Relaxed point defects in CuAuGa2O4 (P-6m2)

Each is one defect in a periodic cell, named by the atoms that it adds and removes. Nearby atoms may have rearranged, and its site needn't be the most stable one. Unless it was free, the lattice is the bulk crystal's, which may come from another functional.

One Cu vacancy (Au12Cu11Ga24O48, charge -1), relaxed in r2SCAN:
95
Lattice="8.9573 5.1715 0 0 10.3431 0 0 0 11.8785" pbc="T T T"
Cu 4.468 4.305 0.001
Cu 1.524 4.384 0
Cu -0.001 6.906 0
Cu 2.982 6.888 0.001
Cu 5.89 6.881 0
Cu 1.537 9.415 0
Cu 4.489 9.476 0
Cu 7.437 9.56 0
Cu 3.066 12.059 0
Cu 5.972 12.073 0
Cu 7.411 14.589 0
O 1.494 4.327 1.846
O 7.449 4.3 1.846
O 5.955 6.889 1.846
O 1.505 9.471 1.846
O 7.462 9.499 1.846
O 3.001 12.061 1.846
O 0 1.724 1.878
O 4.474 4.308 1.854
O 2.985 6.895 1.855
O 4.482 9.479 1.854
O 5.971 12.068 1.855
O 8.956 12.071 1.854
Ga 0 0.037 2.811
Ga 1.461 2.567 2.812
Ga 7.498 7.738 2.812
Ga 4.472 2.583 2.859
Ga 0.001 5.174 2.858
Ga 2.98 5.167 2.859
Ga 5.97 5.17 2.858
Ga 1.492 7.764 2.858
Ga 4.486 7.754 2.858
Ga 2.988 10.342 2.857
Ga 5.978 10.338 2.858
Ga 7.466 12.936 2.859
O 2.972 3.438 3.841
O 0.001 8.636 3.84
O 5.989 8.609 3.84
O 5.964 3.443 3.852
O 0.002 3.473 3.858
O 1.493 6.043 3.851
O 4.472 6.027 3.852
O 7.443 6.019 3.858
O 2.996 8.614 3.851
O 1.517 11.191 3.858
O 4.488 11.199 3.851
O 7.466 11.214 3.852
Au 2.969 3.44 5.94
Au 5.961 3.444 5.94
Au 0 3.456 5.94
Au 1.494 6.046 5.94
Au 4.467 6.031 5.94
Au 7.457 6.029 5.94
Au 2.995 8.615 5.939
Au 5.985 8.611 5.94
Au 1.501 11.201 5.94
Au 4.485 11.203 5.94
Au 7.461 11.218 5.94
Au 8.956 13.809 5.939
O 2.97 3.438 8.039
O 5.963 3.443 8.028
O 0.001 3.473 8.022
O 1.492 6.043 8.028
O 4.471 6.027 8.028
O 7.442 6.02 8.022
O 0 8.636 8.039
O 2.995 8.614 8.028
O 5.987 8.61 8.039
O 1.516 11.191 8.021
O 4.487 11.199 8.028
O 7.465 11.214 8.028
Ga 4.472 2.582 9.021
Ga 0 5.174 9.021
Ga 2.98 5.166 9.02
Ga 5.97 5.17 9.021
Ga 1.492 7.764 9.021
Ga 4.485 7.754 9.021
Ga 2.988 10.341 9.022
Ga 5.978 10.338 9.021
Ga 7.466 12.936 9.021
Ga 0 0.037 9.068
Ga 1.46 2.566 9.068
Ga 7.497 7.738 9.068
O 0 1.723 10.002
O 1.495 4.326 10.033
O 4.475 4.307 10.026
O -0.001 6.899 10.026
O 2.985 6.894 10.024
O 5.956 6.888 10.033
O 1.506 9.47 10.033
O 4.482 9.478 10.025
O 7.463 9.498 10.033
O 3.001 12.06 10.033
O 5.972 12.067 10.024
O 7.45 14.642 10.033

One Ga vacancy (Au12Cu12Ga23O48, charge -3), loosely relaxed in r2SCAN:
95
Lattice="8.9573 5.1715 0 0 10.3431 0 0 0 11.8785" pbc="T T T"
Cu 2.988 1.731 -0.001
Cu 1.49 4.306 0.016
Cu 4.483 4.312 0.016
Cu 2.983 6.905 0.017
Cu 4.471 9.482 0.017
Cu 7.467 9.475 0.016
Cu 5.972 12.07 0.017
Cu 8.954 12.066 -0.001
O 3 1.737 1.83
O -0.001 1.928 1.773
O 7.286 4.21 1.774
O 5.951 6.908 1.83
O 1.661 9.385 1.776
O 8.953 12.05 1.831
O 1.501 4.329 1.856
O 4.457 4.313 1.855
O 2.991 6.883 1.857
O 4.493 9.484 1.857
O 7.452 9.498 1.856
O 5.959 12.051 1.857
Ga 7.51 7.684 2.85
Ga 2.895 10.343 2.85
Ga 1.445 2.514 2.851
Ga 4.475 2.587 2.851
Ga 2.984 5.174 2.851
Ga 6.058 5.17 2.851
Ga 1.449 7.838 2.851
Ga 4.479 7.758 2.852
Ga 5.97 10.344 2.851
Ga 8.956 10.347 2.851
Ga 7.503 13.009 2.851
O 2.987 3.461 3.84
O 1.501 6.03 3.841
O 4.47 6.03 3.842
O 5.971 8.63 3.842
O 4.488 11.201 3.84
O 7.455 11.199 3.84
O 1.638 0.949 3.913
O 5.949 3.436 3.871
O 0.001 3.474 3.871
O 7.321 6.117 3.91
O 3.007 8.609 3.872
O 8.955 13.624 3.914
Au 1.515 0.876 5.917
Au 5.97 3.447 5.935
Au 0.004 3.45 5.934
Au 2.991 3.456 5.918
Au 1.497 6.034 5.918
Au 4.475 6.037 5.919
Au 7.448 6.045 5.914
Au 0 8.598 5.916
Au 2.993 8.619 5.934
Au 5.97 8.621 5.918
Au 4.484 11.205 5.918
Au 7.463 11.197 5.918
O 1.492 0.861 8.027
O 5.968 3.445 8.039
O 0.002 3.453 8.038
O 2.988 3.451 8.038
O 1.496 6.034 8.037
O 4.478 6.034 8.036
O 7.468 6.033 8.025
O 0.001 8.623 8.026
O 2.991 8.618 8.037
O 5.972 8.621 8.036
O 4.481 11.205 8.038
O 7.464 11.204 8.038
Ga 0.001 0.001 9.014
Ga 1.493 2.584 9.019
Ga 4.479 2.586 9.028
Ga 0.001 5.172 9.027
Ga 2.987 5.172 9.03
Ga 5.976 5.172 9.019
Ga 1.492 7.761 9.019
Ga 4.48 7.758 9.027
Ga 7.467 7.755 9.019
Ga 2.984 10.344 9.019
Ga 5.973 10.343 9.029
Ga 7.467 12.932 9.019
O 0.001 1.722 10.013
O 2.986 1.724 10.022
O 1.494 4.309 10.031
O 4.481 4.312 10.032
O 7.469 4.313 10.013
O 0.001 6.897 10.021
O 2.986 6.897 10.031
O 5.973 6.896 10.021
O 1.492 9.483 10.014
O 4.478 9.482 10.031
O 7.465 9.479 10.031
O 5.973 12.068 10.031
Cu 0.003 1.798 11.868
Cu 7.407 4.276 11.869
Cu 5.965 6.901 11.877
Cu 1.553 9.447 11.87

One Ga vacancy (Au12Cu12Ga23O48, charge -2, atomic moments summing to 1 μB), loosely relaxed in r2SCAN:
95
Lattice="8.9573 5.1715 0 0 10.3431 0 0 0 11.8785" pbc="T T T"
Cu 2.983 1.728 0.001
Cu 1.491 4.307 0.018
Cu 4.482 4.308 0.018
Cu 2.986 6.907 0.017
Cu 5.963 6.903 -0.001
Cu 4.47 9.481 0.018
Cu 7.47 9.478 0.017
Cu 5.969 12.071 0.018
Cu 8.954 12.065 0
O 2.997 1.735 1.837
O 7.286 4.209 1.776
O 5.954 6.907 1.834
O 8.956 7.098 1.777
O 1.659 9.386 1.778
O 8.954 12.053 1.835
O 1.503 4.327 1.862
O 4.458 4.309 1.862
O 2.994 6.883 1.862
O 4.494 9.487 1.862
O 7.455 9.501 1.861
O 5.959 12.052 1.862
Ga 1.454 7.836 2.849
Ga 2.898 10.338 2.848
Ga 7.505 13.007 2.849
Ga 1.444 2.516 2.85
Ga 4.476 2.585 2.852
Ga 0.001 5.176 2.853
Ga 2.986 5.175 2.855
Ga 6.058 5.173 2.851
Ga 7.509 7.686 2.852
Ga 4.481 7.759 2.855
Ga 5.972 10.343 2.854
O 1.503 6.03 3.849
O 4.472 6.028 3.85
O 5.973 8.631 3.849
O 1.635 0.945 3.922
O 5.954 3.436 3.882
O 0.003 3.472 3.878
O 2.988 3.458 3.855
O 7.327 6.115 3.917
O 0.001 8.458 3.92
O 3.007 8.61 3.878
O 4.488 11.203 3.854
O 7.457 11.202 3.85
Au 1.509 0.876 5.912
Au 2.984 3.446 5.919
Au 5.966 3.444 5.932
Au 1.497 6.033 5.918
Au 4.473 6.026 5.919
Au 7.443 6.043 5.914
Au 2.984 8.621 5.934
Au 5.969 8.627 5.919
Au 8.953 8.624 5.935
Au 4.481 11.208 5.918
Au 7.465 11.214 5.918
Au 8.956 13.771 5.912
O 1.49 0.861 8.012
O 2.987 3.448 8.024
O 5.968 3.445 8.024
O 0.002 3.453 8.03
O 1.496 6.034 8.029
O 4.479 6.032 8.028
O 7.469 6.031 8.018
O 0.001 8.624 8.014
O 2.991 8.619 8.03
O 5.973 8.623 8.03
O 4.48 11.206 8.025
O 7.465 11.206 8.027
Ga 0 0 9.014
Ga 1.492 2.585 9.018
Ga 4.479 2.586 9.026
Ga 0.002 5.173 9.025
Ga 2.988 5.173 9.028
Ga 5.975 5.173 9.017
Ga 1.494 7.76 9.018
Ga 4.481 7.758 9.025
Ga 7.467 7.756 9.017
Ga 2.984 10.342 9.018
Ga 5.974 10.343 9.028
Ga 7.467 12.931 9.017
O 0.003 1.721 10.012
O 2.985 1.724 10.018
O 1.496 4.308 10.029
O 4.482 4.309 10.028
O 0.001 6.899 10.018
O 2.987 6.897 10.028
O 5.975 6.895 10.019
O 1.491 9.484 10.01
O 4.479 9.485 10.028
O 7.468 9.481 10.029
O 5.973 12.069 10.028
O 7.467 14.653 10.011
Cu 0 1.811 11.87
Cu 7.391 4.267 11.869
Cu 1.561 9.44 11.869

One Au vacancy (Au11Cu12Ga24O48, charge -1), loosely relaxed in r2SCAN:
95
Lattice="8.9573 5.1715 0 0 10.3431 0 0 0 11.8785" pbc="T T T"
O 3.011 1.741 1.836
O 4.484 4.313 1.846
O 0 6.888 1.846
O 2.984 6.887 1.845
O 5.963 6.899 1.846
O 8.928 6.912 1.837
O 1.49 9.45 1.837
O 7.456 9.486 1.846
O 5.978 12.072 1.845
O 1.493 4.288 1.853
O 7.482 4.319 1.854
O 4.459 9.492 1.852
Ga 0.036 0.022 2.893
Ga 1.492 2.542 2.894
Ga 4.479 2.585 2.851
Ga 0.002 5.161 2.851
Ga 2.984 5.161 2.851
Ga 5.981 5.175 2.851
Ga 1.493 7.756 2.852
Ga 4.47 7.764 2.85
Ga 7.463 7.758 2.852
Ga 5.962 10.347 2.85
Ga 2.948 10.365 2.891
Ga 7.473 12.934 2.851
O 1.493 0.861 3.82
O 1.494 6.028 3.84
O 4.478 6.032 3.84
O 5.968 8.621 3.838
O 7.466 11.205 3.84
O 5.976 13.792 3.84
O 2.993 3.446 3.857
O 7.461 6.038 3.853
O 0.004 8.614 3.857
O 2.983 8.613 3.851
O 8.951 8.62 3.853
O 4.483 11.21 3.852
Au 0.024 3.402 5.935
Au 2.955 3.393 5.935
Au 5.974 3.451 5.934
Au 1.494 6.031 5.935
Au 4.473 6.025 5.934
Au 7.519 6.037 5.935
Au 5.972 8.619 5.934
Au 0.035 8.672 5.934
Au 2.955 8.662 5.935
Au 4.431 11.208 5.934
Au 7.472 11.212 5.933
O 2.993 3.445 8.013
O 1.495 6.029 8.029
O 4.48 6.031 8.027
O 7.463 6.037 8.017
O 0.005 8.614 8.012
O 2.985 8.611 8.017
O 5.971 8.62 8.03
O 8.954 8.619 8.017
O 1.496 11.203 8.05
O 4.484 11.21 8.017
O 7.467 11.205 8.027
O 5.977 13.791 8.028
Ga 1.494 2.54 8.978
Ga 0.003 5.161 9.019
Ga 2.986 5.161 9.018
Ga 5.982 5.174 9.018
Ga 1.495 7.756 9.017
Ga 4.473 7.761 9.017
Ga 7.466 7.757 9.018
Ga 5.965 10.345 9.017
Ga 0.04 10.364 8.977
Ga 2.95 10.363 8.978
Ga 4.481 12.927 9.018
Ga 7.474 12.933 9.018
O 1.496 4.288 10.016
O 4.486 4.311 10.022
O 0.002 6.887 10.022
O 2.987 6.886 10.023
O 5.966 6.898 10.023
O 8.931 6.91 10.035
O 1.493 9.448 10.034
O 4.463 9.49 10.016
O 7.459 9.485 10.024
O 3.014 12.082 10.034
O 5.98 12.07 10.023
O 7.484 14.66 10.015
Cu 3.021 1.746 11.875
Cu 1.496 4.277 11.874
Cu 4.484 4.308 11.873
Cu 0.003 6.891 11.873
Cu 2.987 6.887 11.873
Cu 5.963 6.899 11.874
Cu 8.922 6.915 11.875
Cu 1.49 9.439 11.875
Cu 4.453 9.496 11.873
Cu 7.457 9.486 11.874
Cu 5.978 12.071 11.873
Cu 7.493 14.665 11.874

One interstitial O atom (Au12Cu12Ga24O49, charge -2), loosely relaxed in r2SCAN:
97
Lattice="8.9573 5.1715 0 0 10.3431 0 0 0 11.8785" pbc="T T T"
Cu 2.963 1.726 0.014
Cu 1.421 4.24 0.024
Cu 4.569 4.282 0.024
Cu 5.978 6.889 0.014
Cu 2.959 6.978 0.025
Cu 7.535 9.417 0.024
Cu 4.395 9.465 0.025
Cu 8.942 12.082 0.014
Cu 5.996 12.164 0.024
O 0.016 10.337 0.339
O 2.992 1.732 1.868
O 7.259 4.196 1.876
O 1.499 4.336 1.886
O 4.453 4.303 1.885
O 3.004 6.874 1.884
O 5.962 6.902 1.867
O 8.954 7.134 1.878
O 1.706 9.359 1.884
O 4.507 9.478 1.884
O 7.458 9.509 1.885
O 5.953 12.051 1.886
O 8.953 12.059 1.868
Ga 0.004 10.342 2.308
Ga 1.487 2.597 2.901
Ga 4.471 2.583 2.863
Ga 0 5.181 2.862
Ga 2.986 5.172 2.86
Ga 5.966 5.164 2.902
Ga 1.505 7.757 2.903
Ga 4.485 7.754 2.861
Ga 7.469 7.768 2.902
Ga 2.993 10.335 2.903
Ga 5.972 10.344 2.86
Ga 7.453 12.931 2.901
O 1.475 0.853 3.788
O 7.485 6.023 3.789
O 0 8.643 3.787
O 5.929 3.424 3.916
O 0.001 3.499 3.915
O 2.981 3.45 3.879
O 1.498 6.039 3.876
O 4.482 6.028 3.878
O 3.034 8.593 3.918
O 5.979 8.621 3.878
O 4.478 11.2 3.877
O 7.461 11.21 3.879
Au 7.485 6.023 5.88
Au 0.002 8.646 5.88
Au 1.476 11.194 5.88
Au 2.977 3.445 5.962
Au 5.945 3.435 5.965
Au 0.004 3.478 5.965
Au 1.497 6.048 5.961
Au 4.49 6.027 5.962
Au 3.015 8.606 5.966
Au 5.983 8.616 5.961
Au 4.47 11.197 5.961
Au 7.463 11.219 5.962
O 1.494 0.865 7.998
O 5.94 3.432 8.024
O 2.981 3.453 8.048
O 4.475 6.032 8.049
O 7.459 6.037 7.998
O 3.016 8.603 8.027
O 5.972 8.624 8.049
O 8.956 8.655 8.025
O 7.458 11.207 8.048
O 8.955 13.788 7.998
O 1.496 6.036 8.05
O 4.478 11.202 8.05
Ga 1.485 2.587 9.012
Ga 5.972 5.168 9.009
Ga 1.494 7.764 9.012
Ga 7.468 7.759 9.01
Ga 2.981 10.339 9.012
Ga 7.46 12.936 9.011
Ga 4.469 2.583 9.054
Ga 2.984 5.173 9.064
Ga 8.956 5.173 9.058
Ga 4.483 7.755 9.057
Ga 5.97 10.344 9.064
Ga 8.955 10.353 9.054
O 2.971 1.721 10.03
O 1.489 4.314 10.035
O 4.475 4.307 10.035
O 7.426 4.293 9.968
O 2.987 6.894 10.039
O 5.979 6.891 10.029
O 8.953 6.939 9.968
O 1.527 9.461 9.966
O 4.481 9.482 10.039
O 7.464 9.486 10.035
O 5.965 12.069 10.035
O 8.952 12.081 10.03
Cu 7.286 4.212 11.858
Cu 8.954 7.101 11.858
Cu 1.685 9.371 11.861

One interstitial O atom (Au12Cu12Ga24O49, charge -1, atomic moments summing to 1 μB), loosely relaxed in r2SCAN:
97
Lattice="8.9573 5.1715 0 0 10.3431 0 0 0 11.8785" pbc="T T T"
Cu 3.006 1.749 0.011
Cu 1.462 4.275 0.023
Cu 4.562 4.291 0.022
Cu 2.97 6.926 0.024
Cu 5.953 6.899 0.011
Cu 4.445 9.48 0.023
Cu 7.503 9.457 0.023
Cu 8.937 12.048 0.011
Cu 5.998 12.153 0.022
O 0.119 10.379 0.303
O 2.991 1.73 1.857
O 7.302 4.223 1.874
O 1.494 4.328 1.874
O 4.457 4.305 1.88
O 2.998 6.876 1.875
O 5.956 6.907 1.857
O 8.938 7.11 1.876
O 1.681 9.356 1.877
O 4.496 9.479 1.873
O 7.455 9.507 1.878
O 5.956 12.057 1.879
O 8.956 12.054 1.858
Ga 0.01 10.346 2.381
Ga 1.489 2.595 2.901
Ga 4.47 2.583 2.866
Ga 2.988 5.167 2.866
Ga 5.966 5.167 2.899
Ga 1.5 7.741 2.912
Ga 4.484 7.753 2.868
Ga 7.455 7.773 2.909
Ga 2.996 10.338 2.904
Ga 5.971 10.35 2.866
Ga 8.954 10.353 2.869
Ga 7.457 12.932 2.898
O 7.481 6.029 3.79
O 0.005 8.638 3.789
O 1.475 11.192 3.782
O 2.977 3.446 3.876
O 5.933 3.427 3.902
O 1.5 6.028 3.876
O 4.48 6.028 3.875
O 3.025 8.595 3.903
O 5.971 8.629 3.876
O 8.956 8.664 3.903
O 4.476 11.2 3.874
O 7.461 11.214 3.877
Au 1.473 0.852 5.885
Au 7.47 6.03 5.885
Au 0 8.631 5.886
Au 2.97 3.443 5.961
Au 5.942 3.433 5.96
Au 1.492 6.041 5.962
Au 4.478 6.031 5.96
Au 3.008 8.603 5.963
Au 5.972 8.623 5.962
Au 8.951 8.652 5.962
Au 4.467 11.199 5.961
Au 7.461 11.217 5.961
O 1.491 0.86 8.009
O 2.978 3.45 8.05
O 5.94 3.431 8.024
O 4.472 6.032 8.05
O 7.459 6.039 8.002
O 0.002 8.616 8.004
O 3.009 8.604 8.032
O 8.955 8.651 8.028
O 7.459 11.205 8.049
O 1.497 6.03 8.053
O 5.968 8.628 8.052
O 4.476 11.199 8.051
Ga 1.486 2.583 9.007
Ga 4.47 2.582 9.049
Ga 5.971 5.169 9.007
Ga 8.952 5.171 9.048
Ga 1.49 7.757 9.004
Ga 4.481 7.753 9.049
Ga 7.462 7.758 9.004
Ga 2.98 10.341 9.007
Ga 8.954 10.351 9.048
Ga 7.46 12.933 9.007
Ga 2.984 5.168 9.058
Ga 5.969 10.347 9.058
O 2.971 1.718 10.037
O 1.485 4.307 10.047
O 4.473 4.308 10.038
O 7.43 4.293 9.968
O 2.982 6.896 10.048
O 5.974 6.894 10.035
O 8.947 6.938 9.981
O 1.526 9.453 9.989
O 4.471 9.48 10.049
O 7.464 9.484 10.043
O 5.966 12.068 10.039
O 8.955 12.076 10.035
Cu 7.328 4.233 11.855
Cu 8.938 7.1 11.867
Cu 1.671 9.354 11.874

One interstitial Ga atom (Au12Cu12Ga25O48, charge +3), loosely relaxed in r2SCAN:
97
Lattice="8.9573 5.1715 0 0 10.3431 0 0 0 11.8785" pbc="T T T"
Cu 0.005 6.903 0.001
Cu 5.967 6.878 0.001
O 2.975 1.725 1.802
O 1.511 4.341 1.85
O 4.457 4.343 1.841
O 1.454 9.482 1.844
O 4.52 9.474 1.84
O 5.997 12.031 1.838
O 0.005 6.897 1.868
O 2.986 6.923 1.855
O 5.974 6.887 1.868
O 8.94 6.861 1.85
O 7.493 9.463 1.855
O 7.44 14.637 1.854
Ga 1.445 2.613 2.707
Ga 2.989 10.281 2.678
Ga 4.532 12.956 2.669
Ga 2.986 5.214 2.826
Ga 6.015 10.316 2.824
Ga 8.92 15.491 2.826
Ga 0.002 5.177 2.86
Ga 5.972 5.174 2.86
Ga 1.49 7.754 2.86
Ga 4.488 7.752 2.859
Ga 7.461 7.751 2.86
Ga 7.472 12.922 2.858
O 0.027 3.432 3.842
O 2.988 3.353 3.847
O 2.991 8.651 3.836
O 4.403 11.248 3.807
O 5.944 13.768 3.834
O 1.509 6.035 3.873
O 4.471 6.027 3.867
O 7.473 6.016 3.875
O 0 8.629 3.87
O 5.981 8.621 3.863
O 1.574 11.249 3.856
O 7.465 11.195 3.861
Ga 3.071 12.039 4.954
Au 0.031 3.425 5.925
Au 4.489 6.098 5.943
Au 2.993 8.682 5.918
Au 7.565 11.171 5.948
Au 5.907 13.744 5.917
Au 8.895 13.745 5.944
Au 1.186 0.719 6.035
Au 2.938 3.81 6.046
Au 7.381 5.979 5.952
Au 1.495 6.134 5.954
Au 6.055 8.533 5.951
Au 4.861 10.969 6.086
O 0.003 3.442 8.002
O 5.948 3.435 7.995
O 4.47 6.045 8.007
O 7.444 6.02 8.008
O 1.491 6.053 8.013
O 2.982 8.639 7.996
O 5.982 8.613 8.022
O 7.471 11.194 8.021
O 8.94 13.786 8.004
O 1.459 0.854 8.06
O 2.971 3.473 8.068
O 4.482 11.197 8.101
Ga 1.468 2.596 9.044
Ga 4.48 2.594 9.044
Ga 5.962 5.17 9.019
Ga 1.486 7.761 9.021
Ga 4.478 7.758 9.019
Ga 7.455 7.754 9.027
Ga 2.976 10.33 9.046
Ga 8.952 10.347 9.026
Ga 7.46 12.925 9.018
Ga 2.979 5.192 9.062
Ga 8.933 5.161 9.057
Ga 5.98 10.335 9.079
O 2.966 1.728 10.005
O 1.473 4.328 10.024
O 4.481 4.322 10.018
O 7.446 4.301 10.015
O 2.981 6.91 10.017
O 5.965 6.887 10.022
O 8.929 6.895 10.022
O 1.477 9.468 10.018
O 4.474 9.458 10.027
O 7.471 9.474 10.027
O 5.984 12.076 10.025
O 8.955 12.073 10.022
Cu 2.962 1.728 11.836
Cu 7.436 4.293 11.871
Cu 1.48 4.355 11.868
Cu 4.478 4.358 11.86
Cu 2.983 6.927 11.872
Cu 8.908 6.877 11.867
Cu 4.512 9.44 11.865
Cu 1.449 9.455 11.862
Cu 7.49 9.463 11.877
Cu 6.02 12.054 11.863

One interstitial Ga atom (Au12Cu12Ga25O48, charge +1), relaxed in r2SCAN:
97
Lattice="8.9573 5.1715 0 0 10.3431 0 0 0 11.8785" pbc="T T T"
Cu 3.496 2.041 0.006
Cu 1.497 4.306 0.007
Cu 4.51 4.361 0.005
Cu 3 6.844 0.007
Cu 5.923 6.904 0.005
Cu 8.461 7.172 0.01
Cu 1.464 8.869 0.005
Cu 4.464 9.492 0.006
Cu 7.433 9.515 0.005
Ga 1.518 11.182 0.018
Cu 8.925 12.008 0.005
Cu 6.021 12.079 0.007
Cu 7.472 14.653 0.006
O 3.023 1.754 1.872
O 1.491 4.308 1.852
O 4.482 4.319 1.851
O 7.466 4.314 1.852
O 2.983 6.889 1.853
O 5.962 6.902 1.852
O 8.915 6.92 1.872
O 1.485 9.437 1.87
O 4.47 9.488 1.851
O 7.455 9.487 1.852
O 5.976 12.074 1.853
O 8.952 12.06 1.851
Ga 1.492 2.601 2.882
Ga 4.49 2.596 2.904
Ga 2.986 5.172 2.866
Ga 5.971 5.176 2.864
Ga 8.944 5.167 2.883
Ga 1.491 7.744 2.903
Ga 4.475 7.759 2.863
Ga 7.45 7.768 2.904
Ga 2.995 10.339 2.882
Ga 5.969 10.347 2.864
Ga 8.954 10.343 2.865
Ga 7.464 12.93 2.865
O 1.492 0.863 3.831
O 4.478 6.036 3.85
O 2.987 3.461 3.864
O 5.977 3.454 3.855
O 1.491 6.028 3.855
O 7.454 6.032 3.861
O 2.992 8.616 3.859
O 5.963 8.625 3.855
O 8.955 8.63 3.861
O 4.487 11.203 3.861
O 7.464 11.206 3.851
O 8.948 13.785 3.862
Au 5.974 3.449 5.946
Au 0.001 3.451 5.947
Au 2.98 3.454 5.947
Au 1.49 6.028 5.946
Au 4.473 6.032 5.945
Au 7.457 6.028 5.947
Au 2.992 8.616 5.946
Au 5.97 8.618 5.946
Au 1.495 11.203 5.948
Au 4.484 11.199 5.946
Au 7.466 11.203 5.945
Au 8.949 13.787 5.946
O -0.001 3.456 8.033
O 2.985 3.458 8.03
O 5.976 3.451 8.037
O 1.491 6.025 8.036
O 4.477 6.033 8.04
O 7.455 6.028 8.032
O 2.993 8.614 8.032
O 5.964 8.623 8.037
O 4.487 11.2 8.032
O 7.463 11.204 8.04
O 8.947 13.784 8.03
O 1.492 0.862 8.063
Ga 1.492 2.597 9.016
Ga 4.49 2.593 8.988
Ga 2.986 5.17 9.026
Ga 5.97 5.174 9.027
Ga 8.946 5.165 9.014
Ga 1.492 7.742 8.986
Ga 4.475 7.756 9.028
Ga 7.451 7.764 8.988
Ga 2.994 10.337 9.015
Ga 5.97 10.345 9.028
Ga 8.953 10.34 9.027
Ga 7.465 12.927 9.026
O 3.026 1.752 10.021
O 1.492 4.306 10.04
O 4.483 4.315 10.039
O 7.466 4.311 10.039
O 2.984 6.886 10.039
O 5.963 6.899 10.038
O 8.913 6.918 10.024
O 1.487 9.431 10.02
O 4.472 9.484 10.04
O 7.455 9.484 10.038
O 5.977 12.07 10.04
O 8.954 12.058 10.039

One interstitial Ga atom (Au12Cu12Ga25O48, charge +2, atomic moments summing to 0.9 μB), loosely relaxed in r2SCAN:
97
Lattice="8.9573 5.1715 0 0 10.3431 0 0 0 11.8785" pbc="T T T"
Cu 0.002 6.904 0.002
Cu 5.965 6.881 0.002
Cu 7.482 9.467 0.002
O 2.966 1.728 1.759
O 1.493 4.347 1.842
O 4.473 4.353 1.829
O 8.922 6.872 1.842
O 1.451 9.46 1.832
O 4.518 9.454 1.831
O 6.013 12.042 1.827
O 0.003 6.897 1.867
O 2.985 6.908 1.855
O 5.971 6.887 1.867
O 7.479 9.47 1.857
O 7.452 14.644 1.855
Ga 4.52 2.609 2.647
Ga 1.449 2.608 2.701
Ga 2.984 10.289 2.659
Ga 2.985 5.195 2.831
Ga 5.996 10.327 2.829
Ga 8.935 15.5 2.832
Ga 5.975 5.173 2.859
Ga 4.483 7.748 2.859
Ga 1.491 7.75 2.86
Ga 7.457 7.755 2.86
Ga 8.955 10.348 2.861
Ga 7.471 12.927 2.859
O 4.396 11.252 3.727
O 0.022 3.433 3.836
O 2.991 3.356 3.78
O 2.989 8.648 3.826
O 1.571 11.242 3.788
O 5.943 13.769 3.822
O 1.506 6.035 3.869
O 4.47 6.026 3.866
O 7.469 6.018 3.871
O 0 8.627 3.868
O 5.978 8.618 3.86
O 7.465 11.198 3.86
Ga 3.095 12.027 4.969
Au 0.039 3.423 5.927
Au 7.385 5.977 5.948
Au 1.493 6.138 5.95
Au 4.486 6.099 5.942
Au 6.056 8.527 5.947
Au 2.995 8.695 5.92
Au 7.58 11.18 5.946
Au 5.902 13.74 5.917
Au 8.901 13.755 5.942
Au 1.175 0.712 6.043
Au 2.941 3.818 6.054
Au 4.897 10.95 6.106
O 0 3.445 8.013
O 5.951 3.437 8.006
O 4.47 6.044 8.01
O 7.445 6.022 8.013
O 1.491 6.052 8.017
O 2.983 8.635 8.008
O 5.982 8.612 8.026
O 7.473 11.195 8.024
O 8.941 13.788 8.008
O 1.464 0.855 8.107
O 2.974 3.468 8.117
O 4.477 11.202 8.158
Ga 5.966 5.171 9.017
Ga 1.488 7.758 9.019
Ga 4.476 7.755 9.019
Ga 7.454 7.757 9.027
Ga 8.95 10.348 9.027
Ga 7.462 12.928 9.017
Ga 1.469 2.595 9.052
Ga 4.479 2.593 9.061
Ga 2.979 5.183 9.068
Ga 8.94 5.166 9.062
Ga 2.976 10.332 9.059
Ga 5.974 10.339 9.086
O 2.962 1.73 10.021
O 1.461 4.335 10.034
O 4.494 4.332 10.027
O 7.453 4.306 10.019
O 2.981 6.902 10.021
O 5.964 6.888 10.023
O 8.916 6.903 10.031
O 4.476 9.442 10.037
O 1.476 9.452 10.026
O 7.465 9.478 10.03
O 6.001 12.084 10.036
O 8.955 12.073 10.023
Cu 2.949 1.733 11.824
Cu 7.444 4.297 11.874
Cu 1.46 4.377 11.871
Cu 4.501 4.383 11.861
Cu 2.983 6.915 11.875
Cu 8.879 6.884 11.87
Cu 1.437 9.422 11.862
Cu 4.521 9.412 11.867
Cu 6.052 12.06 11.865
